Relaxed point defects in Mo3Al2Si4 (C2)

Each is one defect in a periodic cell, named by the atoms that it adds and removes. Nearby atoms may have rearranged, and its site needn't be the most stable one. Unless it was free, the lattice is the bulk crystal's, which may come from another functional.

One Mo vacancy (Al16Mo23Si32), relaxed in PBEsol:
71
Lattice="-0.016 -8.1241 6.5345 -9.3253 0 -6.5313 18.6506 -16.2483 13.0625" pbc="T T T"
Mo -8.163 -2.061 -4.418
Al -5.822 -4.756 -2.209
Si -3.514 -3.407 -2.165
Al -3.475 -0.694 -2.194
Mo -4.666 -8.11 0.007
Si -7.011 -6.835 -0.003
Si -2.33 -6.83 0.001
Si -4.668 -5.369 0.004
Mo -2.335 -4.068 0.006
Si -0.01 -2.771 0.014
Mo -3.508 -10.192 2.125
Si 1.139 -7.331 2.121
Mo -1.178 -6.122 2.12
Al -1.111 -8.862 2.206
Al -5.878 -8.813 2.197
Si -3.476 -7.474 2.179
Al 1.128 -4.722 2.231
Al 1.148 -8.918 4.178
Al -1.14 -12.87 4.336
Al 3.522 -12.875 4.322
Al 5.858 -8.816 4.326
Si -1.186 -7.486 4.35
Si 1.199 -11.471 4.438
Si 5.82 -11.52 4.366
Mo -1.186 -10.19 4.431
Mo 3.496 -10.209 4.424
Si 3.474 -7.481 4.362
Mo 1.142 -6.164 4.397
Mo 5.828 -6.134 4.419
Si 2.319 -14.959 6.508
Si 6.986 -14.965 6.535
Si -0.005 -13.485 6.536
Si 4.664 -13.492 6.531
Mo 6.993 -12.17 6.544
Si 4.643 -10.888 6.542
Si 2.301 -9.407 6.504
Si 7.003 -9.424 6.541
Mo -0.011 -8.125 6.525
Mo 4.626 -16.277 6.561
Mo 2.335 -12.197 6.561
Si 9.383 -10.777 6.615
Mo 3.467 -14.272 8.646
Mo 5.817 -18.321 8.654
Al 8.126 -16.928 8.742
Si 5.817 -15.59 8.712
Si 10.499 -15.556 8.69
Mo 8.153 -14.232 8.65
Al 5.767 -12.886 8.747
Al 10.469 -12.808 8.724
Si 3.501 -11.513 8.715
Si 8.065 -11.525 8.734
Al 3.387 -16.982 8.751
Al 10.526 -16.916 10.839
Al 8.171 -21.001 10.867
Si 10.453 -19.629 10.914
Mo 12.824 -18.316 10.927
Si 8.138 -15.574 10.889
Si 12.822 -15.587 10.889
Mo 15.157 -14.262 10.949
Mo 10.503 -14.218 10.918
Mo 8.154 -18.314 10.95
Si 11.597 -17.66 13.038
Mo 9.315 -16.255 13.047
Si 9.32 -21.608 13.063
Mo 11.648 -20.289 13.063
Si 13.972 -19.015 13.062
Si 16.316 -17.558 13.073
Mo 12.812 -22.382 15.178
Si 12.847 -19.665 15.24
Si 17.48 -19.637 15.242
Al 15.117 -21.008 15.282

One Al vacancy (Al15Mo24Si32), relaxed in PBEsol:
71
Lattice="-0.016 -8.1241 6.5345 -9.3253 0 -6.5313 18.6506 -16.2483 13.0625" pbc="T T T"
Mo -8.169 -2.077 -4.426
Al -5.82 -4.757 -2.202
Si -3.518 -3.393 -2.164
Al -3.472 -0.692 -2.203
Mo -4.673 -8.114 0.01
Si -7.014 -6.795 0.012
Si -2.334 -6.824 0.004
Si -4.675 -5.354 0.008
Si -0.003 -5.36 0.001
Mo -2.337 -4.06 0.001
Mo -3.505 -10.194 2.122
Mo 1.175 -10.191 2.104
Mo -1.176 -6.128 2.126
Al -5.898 -8.81 2.217
Al -1.194 -8.823 2.204
Si -3.501 -7.457 2.18
Si 1.184 -7.472 2.174
Al 1.136 -4.757 2.211
Si 1.153 -11.625 4.234
Al -1.152 -12.884 4.318
Al 3.513 -12.893 4.324
Al 1.175 -8.851 4.325
Al 5.851 -8.811 4.322
Si 5.815 -11.517 4.358
Mo -1.189 -10.193 4.404
Mo 3.489 -10.202 4.418
Si -1.184 -7.459 4.363
Si 3.466 -7.461 4.366
Mo 1.152 -6.14 4.416
Mo 5.819 -6.128 4.423
Mo 4.654 -16.239 6.533
Si 2.316 -14.942 6.526
Si 7.005 -14.939 6.527
Si 4.657 -13.488 6.537
Mo 2.316 -12.176 6.524
Mo 6.981 -12.178 6.542
Si 0.006 -10.898 6.49
Si 4.654 -10.891 6.535
Si 9.332 -10.901 6.544
Si 2.316 -9.418 6.535
Si 6.99 -9.426 6.536
Si 9.394 -13.458 6.626
Mo 5.82 -18.314 8.654
Al 3.466 -16.955 8.744
Al 8.143 -16.938 8.743
Si 5.849 -15.577 8.702
Si 10.493 -15.426 8.692
Mo 3.481 -14.259 8.652
Mo 8.143 -14.26 8.653
Si 8.233 -11.566 8.703
Si 3.492 -11.52 8.703
Al 5.795 -12.873 8.753
Al 10.507 -16.917 10.814
Al 8.191 -21.01 10.891
Si 10.468 -19.636 10.893
Si 8.133 -15.576 10.893
Si 12.801 -15.575 10.889
Mo 15.158 -14.253 10.943
Mo 8.15 -18.316 10.954
Mo 12.818 -18.324 10.953
Mo 10.473 -14.243 10.954
Si 11.641 -17.535 13.048
Mo 9.316 -24.36 13.068
Mo 11.63 -20.284 13.07
Si 13.964 -19.02 13.089
Si 16.32 -17.551 13.066
Mo 9.312 -16.243 13.054
Mo 12.826 -22.388 15.185
Si 17.497 -19.644 15.235
Al 15.106 -20.99 15.277
Si 12.725 -19.699 15.256

One Si vacancy (Al16Mo24Si31), relaxed in PBEsol:
71
Lattice="-0.016 -8.1241 6.5345 -9.3253 0 -6.5313 18.6506 -16.2483 13.0625" pbc="T T T"
Mo -8.157 -2.071 -4.412
Al -5.824 -4.752 -2.223
Si -3.517 -3.392 -2.169
Al -3.473 -0.688 -2.213
Mo 0 -8.036 0
Si -7.004 -6.821 0.008
Si -2.343 -6.847 0.001
Si -4.678 -5.353 -0.001
Si 0 -5.352 0
Mo -2.33 -4.058 0
Si 0 -2.76 0
Mo -3.5 -10.195 2.112
Mo 1.18 -10.212 2.14
Mo -1.173 -6.129 2.115
Al -5.868 -8.813 2.216
Al -1.162 -8.828 2.204
Si -3.485 -7.465 2.165
Si 1.184 -7.452 2.172
Al 1.151 -4.74 2.248
Al -1.167 -12.864 4.286
Al 3.515 -12.882 4.329
Si 5.808 -11.519 4.349
Al 1.172 -8.82 4.315
Al 5.871 -8.819 4.349
Si 1.135 -11.524 4.36
Mo -1.184 -10.196 4.415
Mo 3.484 -10.185 4.404
Si -1.194 -7.456 4.361
Si 3.482 -7.462 4.356
Mo 1.156 -6.146 4.43
Mo 5.823 -6.13 4.418
Mo 9.325 -16.213 6.531
Si 2.327 -14.971 6.534
Si 6.988 -14.945 6.526
Si 4.662 -13.477 6.536
Si 9.325 -13.37 6.531
Mo 2.314 -12.182 6.535
Mo 6.947 -12.185 6.532
Si 4.653 -10.871 6.527
Si 7.117 -9.503 6.546
Si 2.313 -9.417 6.535
Mo 4.652 -8.128 6.536
Mo 3.486 -14.254 8.648
Mo 8.153 -14.27 8.636
Si 8.219 -11.485 8.628
Mo 5.826 -18.309 8.662
Al 3.438 -16.943 8.716
Si 5.827 -15.586 8.709
Si 10.504 -15.58 8.705
Al 10.466 -12.873 8.724
Si 3.501 -11.516 8.703
Al 8.137 -16.944 8.751
Al 5.808 -12.876 8.758
Al 8.169 -20.997 10.873
Mo 8.129 -18.336 10.926
Al 10.472 -16.952 10.861
Si 8.125 -15.576 10.893
Si 12.794 -15.589 10.901
Mo 15.15 -14.255 10.94
Si 10.416 -19.609 10.968
Mo 12.81 -18.319 10.953
Mo 10.483 -14.253 10.95
Mo 11.687 -20.309 13.065
Si 13.982 -18.995 13.07
Si 11.518 -17.627 13.051
Si 16.321 -17.542 13.062
Mo 13.983 -16.252 13.061
Mo 12.81 -22.379 15.188
Si 12.827 -19.643 15.248
Si 17.499 -19.648 15.237
Al 15.12 -21.006 15.268
